Relaxed crystal structures

PbI2 (Fd-3m), relaxed in r2SCAN+rVV10:
{"group": "Fd-3m", "origin": 2, "cell": {"a": 12.73}, "sites": [["Pb", "16d", 0.5, 0.5, 0.5], ["I", "32e", 0.246, 0.246, 0.246]]}

PbI2 (P-62m), relaxed in r2SCAN+rVV10:
{"group": "P-62m", "cell": {"a": 8.736, "c": 4.892}, "sites": [["Pb", "1b", 0, 0, 0.5], ["Pb", "2c", "1/3", "2/3", 0], ["I", "3f", 0.2568, 0, 0], ["I", "3g", 0.5931, 0, 0.5]]}

PbI2 (P-3m1), relaxed in LDA:
{"group": "P-3m1", "cell": {"a": 4.47, "c": 6.785}, "sites": [["Pb", "1a", 0, 0, 0], ["I", "2d", "1/3", "2/3", 0.2745]]}

PbI2 (I41/amd), relaxed in r2SCAN+rVV10:
{"group": "I4_1/amd", "origin": 1, "cell": {"a": 6.41, "c": 12.676}, "sites": [["Pb", "4a", 0, 0, 0], ["I", "8e", 0, 0, 0.2539]]}

PbI2 (P21/c), relaxed in r2SCAN+rVV10:
{"group": "P2_1/c", "cell": {"a": 7.485, "b": 8.194, "c": 7.844, "beta": 97.23}, "sites": [["Pb", "4e", 0.2898, 0.0602, 0.1725], ["I", "4e", 0.0973, 0.3913, 0.2849], ["I", "4e", 0.4157, 0.775, 0.5002]]}
